Relaxed point defects in MgCdZn2Se4 (I-42m)

Each is one defect in a periodic cell, named by the atoms that it adds and removes. Nearby atoms may have rearranged, and its site needn't be the most stable one. Unless it was free, the lattice is the bulk crystal's, which may come from another functional.

One interstitial As atom (AsCd6Mg6Se24Zn12, charge +3), relaxed in HSE06:
49
Lattice="2.8975 -8.6925 -5.8869 2.8975 8.6925 -5.8869 8.6925 -2.8975 5.8869" pbc="T T T"
Zn 6.251 -2.722 -8.691
Se 4.36 -4.307 -7.534
Se 4.324 1.497 -7.471
Se 7.427 -1.25 -7.339
Mg 2.944 8.523 -5.882
Cd 5.891 -6.02 -5.834
Mg 8.668 -2.827 -5.794
Cd 5.753 0.082 -5.804
Se 7.254 -4.351 -4.372
Se 4.317 4.401 -4.379
Se 4.227 -7.329 -4.337
Se 4.341 -1.534 -4.348
Se 10.132 -1.459 -4.292
Se 7.31 1.535 -4.311
Se 12.972 -4.501 -4.225
Zn 5.879 -8.57 -2.998
Zn 2.901 -5.77 -2.95
Zn 5.785 -2.951 -2.958
Zn 8.657 -0.012 -2.972
Zn 5.728 2.878 -3.044
Zn 8.66 -5.659 -2.869
Zn 2.951 -0.105 -2.938
Zn 11.487 -2.81 -2.818
Se 6.955 4.548 -1.716
Se 7.275 -7.163 -1.595
Se 4.399 -4.414 -1.586
Se 1.432 -1.462 -1.602
Se 7.245 -1.474 -1.628
Se 4.43 1.37 -1.635
Se 10.171 1.404 -1.6
Se 10.177 -4.36 -1.529
Se 9.996 -10.401 -1.377
Cd 8.528 3.042 -0.527
Cd 3.023 -2.838 -0.052
Mg 5.897 -0.032 -0.116
Cd 8.664 -8.622 0.041
Mg 5.823 -5.787 -0.026
Mg 11.563 -5.773 0.003
Cd 8.649 -2.905 0.03
Mg 11.599 -0.01 -0.035
Se 4.45 -1.294 1.522
Se 10.202 -7.206 1.557
Se 7.189 -4.389 1.588
Se 10.211 -1.453 1.606
Se 7.38 1.4 1.68
As 9.835 1.727 1.833
Zn 5.72 -2.906 2.838
Zn 8.716 -5.798 2.892
Zn 8.511 -0.554 3.062

One interstitial As atom (AsCd6Mg6Se24Zn12, charge +2, atomic moments summing to 0.6 μB), loosely relaxed in HSE06:
49
Lattice="2.8975 -8.6925 -5.8869 2.8975 8.6925 -5.8869 8.6925 -2.8975 5.8869" pbc="T T T"
Zn 5.657 -2.972 -9.068
Se 7.227 -1.448 -7.744
Se 4.36 1.394 -7.73
Se 4.307 -4.323 -7.594
As 6.59 0.771 -7.091
Cd 5.826 -5.755 -6.019
Mg 8.653 -2.76 -5.894
Mg 3.046 2.835 -5.895
Se 4.322 -7.254 -4.46
Se 13.073 -4.296 -4.488
Cd 5.844 0.042 -4.549
Se 7.274 -4.272 -4.424
Se 10.142 -1.402 -4.398
Se 4.375 4.312 -4.357
Se 4.11 -1.688 -4.205
Se 7.59 1.76 -3.99
Zn 5.947 -8.639 -3.229
Zn 2.919 -5.653 -3.229
Zn 11.49 -3.036 -3.18
Zn 8.696 -5.792 -3.093
Zn 5.797 -3.031 -2.929
Zn 2.767 0.009 -2.928
Zn 8.876 -0.044 -2.825
Zn 5.797 3.068 -2.823
Se 10.196 -10.146 -1.709
Se 7.202 -7.193 -1.711
Se 10.124 -4.36 -1.697
Se 7.212 -1.434 -1.674
Se 4.399 1.401 -1.681
Se 4.327 -4.458 -1.617
Se 1.353 -1.43 -1.605
Se 10.348 1.381 -1.54
Se 7.207 4.549 -1.54
Cd 8.721 -8.662 -0.158
Mg 11.578 -5.777 -0.23
Mg 5.854 -5.787 -0.11
Cd 2.89 -2.881 -0.091
Mg 5.834 0.012 -0.118
Cd 8.693 2.878 -0.144
Cd 8.686 -2.902 -0.048
Se 10.161 -7.115 1.399
Se 4.453 -1.44 1.417
Se 7.213 1.423 1.443
Se 7.199 -4.394 1.509
Se 10.214 -1.416 1.467
Zn 8.693 0.006 2.792
Zn 8.692 -5.789 2.859
Zn 5.817 -2.882 2.863
Mg 8.667 -2.842 5.767

One interstitial As atom (AsCd6Mg6Se24Zn12, charge +1), loosely relaxed in HSE06:
49
Lattice="2.8975 -8.6925 -5.8869 2.8975 8.6925 -5.8869 8.6925 -2.8975 5.8869" pbc="T T T"
Zn 5.808 -2.851 -8.905
Zn 5.906 2.971 -7.82
Se 4.332 -4.289 -7.605
Se 7.27 -1.454 -7.494
Se 4.267 1.378 -7.26
Cd 5.95 -5.737 -6.158
Cd 11.382 -0.132 -6.156
Mg 8.668 -2.899 -5.919
Cd 5.811 -0.142 -5.754
Mg 2.859 2.883 -5.798
Mg 8.865 2.818 -5.687
Cd 5.758 5.946 -5.675
Se 4.343 -7.329 -4.686
Se 7.234 -4.31 -4.365
Se 13.113 -4.259 -4.391
Se 10.089 -1.489 -4.358
Se 4.253 -1.624 -4.287
Se 7.318 1.423 -4.299
Se 4.319 4.291 -4.296
As 3.528 -5.074 -4.144
Zn 8.722 -5.75 -3.031
Zn 11.632 -2.857 -3.047
Zn 2.912 -0.033 -2.987
Zn 5.863 2.894 -2.983
Zn 5.705 -8.587 -2.937
Zn 5.813 -2.932 -2.894
Zn 8.719 -0.032 -2.913
Zn 11.64 2.811 -2.887
Se 10.17 -10.158 -1.699
Se 7.135 -7.089 -1.671
Se 10.208 -4.327 -1.684
Se 4.478 1.339 -1.691
Se 1.484 -1.501 -1.61
Se 7.24 -1.436 -1.568
Se 7.209 4.402 -1.599
Se 10.213 1.367 -1.549
Se 4.645 -4.184 -1.077
Mg 11.613 -5.778 -0.178
Cd 8.717 -2.952 -0.026
Mg 5.818 -0.014 -0.029
Cd 8.711 2.92 -0.041
Se 9.974 -7.187 1.213
Se 7.204 1.437 1.506
Se 10.164 -1.463 1.579
Se 7.327 -4.399 1.669
Se 4.397 -1.26 1.664
Zn 8.694 0.029 2.844
Zn 5.777 -2.907 2.886
Mg 8.614 -2.979 5.656

One interstitial As atom (AsCd6Mg6Se24Zn12, atomic moments summing to 0.5 μB), loosely relaxed in HSE06:
49
Lattice="2.8975 -8.6925 -5.8869 2.8975 8.6925 -5.8869 8.6925 -2.8975 5.8869" pbc="T T T"
Zn 5.924 -2.876 -8.895
Zn 8.788 -0.087 -8.814
Zn 5.974 2.666 -8.525
Se 4.446 -4.297 -7.595
Se 7.356 -1.513 -7.43
Se 4.356 1.359 -7.318
Mg 2.956 -8.61 -5.87
Cd 5.822 -5.796 -5.924
Mg 8.749 -2.903 -5.84
Cd 5.865 -0.125 -5.764
Mg 8.81 2.838 -5.81
Mg 2.963 2.872 -5.844
As 2.465 -5.15 -4.75
Se 4.488 -7.386 -4.298
Se 7.318 -4.33 -4.333
Se 13.174 -4.277 -4.34
Se 4.3 -1.613 -4.293
Se 10.179 -1.454 -4.308
Se 7.343 1.452 -4.28
Se 4.403 4.278 -4.325
Zn 8.737 -5.806 -2.97
Zn 11.684 -2.877 -2.986
Zn 2.944 -0.04 -2.967
Zn 5.843 -2.966 -2.931
Zn 8.743 -0.014 -2.911
Zn 5.859 2.876 -2.919
Zn 8.626 5.853 -2.914
Zn 11.384 3.107 -2.685
Se 10.227 -4.33 -1.686
Se 10.228 -10.189 -1.625
Se 7.219 -7.204 -1.63
Se 7.249 -1.447 -1.585
Se 4.429 1.381 -1.6
Se 4.508 -4.442 -1.477
Se 1.452 -1.373 -1.514
Se 10.192 1.381 -1.477
Se 7.232 4.378 -1.529
Mg 11.672 -5.781 -0.194
Cd 8.672 -8.739 -0.11
Cd 8.737 -2.952 -0.005
Cd 2.951 -2.928 -0.019
Mg 5.852 -0.011 -0.031
Cd 8.724 2.918 0.065
Se 9.458 -6.398 1.154
Se 4.426 -1.41 1.534
Se 7.121 -4.261 1.616
Se 10.226 -1.455 1.559
Se 7.239 1.381 1.566
Zn 8.766 -0.002 2.912

One interstitial As atom (AsCd6Mg6Se24Zn12, charge -1), relaxed in HSE06:
49
Lattice="2.8975 -8.6925 -5.8869 2.8975 8.6925 -5.8869 8.6925 -2.8975 5.8869" pbc="T T T"
Zn 5.811 -2.728 -8.946
Zn 8.982 -0.28 -8.567
Zn 5.792 3.009 -8.617
Se 4.235 -4.083 -7.695
Se 7.286 -1.536 -7.35
Se 4.281 1.527 -7.365
Cd 5.74 -5.449 -5.998
Mg 8.664 2.886 -5.924
Mg 8.735 -2.906 -5.805
Cd 5.789 0.013 -5.842
Se 5.293 -8.218 -4.758
As 3.657 -6.416 -4.817
Se 13.081 -4.137 -4.374
Se 4.272 -1.472 -4.311
Se 10.088 -1.427 -4.26
Se 7.275 1.535 -4.308
Se 4.308 4.409 -4.345
Se 7.29 -4.252 -4.244
Zn 2.856 0.067 -2.968
Zn 11.545 2.905 -2.971
Zn 5.779 2.97 -2.977
Zn 8.683 -5.781 -2.902
Zn 5.775 -2.839 -2.907
Zn 11.588 -2.839 -2.909
Zn 8.643 0.048 -2.893
Zn 8.811 5.6 -2.908
Se 10.142 -10.197 -1.657
Se 1.359 -1.394 -1.68
Se 4.294 1.581 -1.652
Se 10.158 -4.323 -1.554
Se 7.274 -7.229 -1.482
Se 4.379 -4.256 -1.458
Se 7.09 -1.274 -1.521
Se 10.145 1.458 -1.541
Se 7.201 4.372 -1.529
Mg 0.069 0.11 -0.062
Mg 11.576 -5.799 -0.012
Cd 8.624 -2.806 -0.035
Cd 2.849 -2.692 0.033
Mg 5.525 0.129 0.042
Mg 11.567 0.075 0.034
Cd 8.808 -8.742 0.063
Cd 8.692 2.93 0.089
Se 7.235 -4.449 1.493
Se 10.131 -1.346 1.547
Se 7.114 1.44 1.55
Se 10.146 -7.126 1.6
Se 4.611 -1.616 1.635
Zn 8.626 0.044 2.92

One interstitial As atom (AsCd6Mg6Se24Zn12, charge -3), relaxed in HSE06:
49
Lattice="2.8975 -8.6925 -5.8869 2.8975 8.6925 -5.8869 8.6925 -2.8975 5.8869" pbc="T T T"
Zn 5.816 -2.895 -8.869
Zn 5.675 2.792 -8.865
Se 4.316 -4.364 -7.609
Se 7.273 -1.482 -7.442
Se 4.205 1.467 -7.436
Cd 5.736 -5.924 -6.04
Cd 11.564 -0.052 -5.908
Mg 8.67 -2.903 -5.819
Cd 5.791 0.059 -5.839
Cd 5.844 5.735 -5.813
Mg 8.628 2.941 -5.746
Se 4.235 -1.589 -4.514
Se 4.266 -7.354 -4.359
Se 7.123 -4.375 -4.438
Se 13.049 -4.322 -4.35
Se 10.037 -1.432 -4.251
Se 4.293 4.254 -4.318
Se 7.29 1.465 -4.191
Se 9.802 -6.981 -3.936
Zn 5.516 -3.113 -3.141
Zn 5.8 -8.716 -2.964
Zn 11.528 -2.918 -2.977
Zn 5.801 2.921 -2.883
Zn 3.319 -0.123 -2.753
Zn 8.381 -5.593 -2.722
Zn 8.661 0.01 -2.532
Se 10.549 1.778 -1.873
Se 6.812 -1.704 -1.816
Se 10.247 -10.132 -1.63
Se 4.254 -4.554 -1.573
Se 10.041 -4.226 -1.517
Se 1.62 -1.395 -1.531
Se 7.238 4.411 -1.513
Se 7.033 -7.22 -1.429
Se 4.654 1.367 -1.381
Mg 11.55 -5.808 -0.273
Cd 8.729 -2.552 0.047
As 8.745 0.074 -0.015
Mg 11.329 0.05 -0.031
Cd 8.664 2.72 0.014
Mg 6.179 -0.036 0.138
Se 10.3 -7.232 1.385
Se 7.269 -4.231 1.479
Se 4.448 -1.396 1.587
Se 10.621 -1.631 1.87
Zn 8.751 0.003 2.547
Zn 8.993 -5.559 2.688
Zn 5.842 -2.894 2.988
Mg 8.683 -2.972 5.788

One interstitial As atom (AsCd6Mg6Se24Zn12, charge -2, atomic moments summing to 0.6 μB), loosely relaxed in HSE06:
49
Lattice="2.8975 -8.6925 -5.8869 2.8975 8.6925 -5.8869 8.6925 -2.8975 5.8869" pbc="T T T"
Zn 5.817 -2.88 -8.848
Zn 5.666 2.807 -8.847
Se 4.307 -4.358 -7.6
Se 7.281 -1.458 -7.451
Se 4.216 1.466 -7.412
Cd 5.744 -5.931 -6.049
Cd 11.566 -0.029 -5.9
Mg 8.665 -2.871 -5.832
Cd 5.805 0.049 -5.832
Mg 8.648 2.89 -5.769
Cd 5.839 5.731 -5.796
Se 7.129 -4.358 -4.46
Se 4.282 -1.617 -4.471
Se 4.259 -7.316 -4.348
Se 13.08 -4.28 -4.328
Se 4.288 4.256 -4.292
Se 10.049 -1.435 -4.248
Se 7.309 1.446 -4.184
Se 9.862 -6.963 -4.09
Zn 5.55 -3.155 -3.082
Zn 5.797 -8.688 -2.974
Zn 11.549 -2.9 -2.964
Zn 5.811 2.913 -2.895
Zn 8.442 -5.583 -2.815
Zn 3.243 -0.174 -2.803
Zn 8.682 -0.025 -2.578
Se 6.893 -1.734 -1.773
Se 10.457 1.768 -1.779
Se 10.235 -10.107 -1.639
Se 7.098 -7.193 -1.493
Se 4.256 -4.564 -1.547
Se 10.095 -4.288 -1.548
Se 1.583 -1.397 -1.504
Se 4.602 1.336 -1.462
Se 7.213 4.437 -1.533
Mg 11.555 -5.838 -0.201
Cd 8.718 -2.696 0.016
As 8.799 0.026 -0.006
Mg 11.389 0.047 -0.007
Cd 8.695 2.837 0.01
Mg 6.15 -0.046 0.075
Se 10.234 -7.198 1.469
Se 7.219 -4.26 1.51
Se 4.443 -1.367 1.568
Se 10.52 -1.657 1.805
Zn 8.729 0.034 2.593
Zn 8.909 -5.532 2.765
Zn 5.81 -2.856 2.981
Mg 8.682 -2.92 5.801
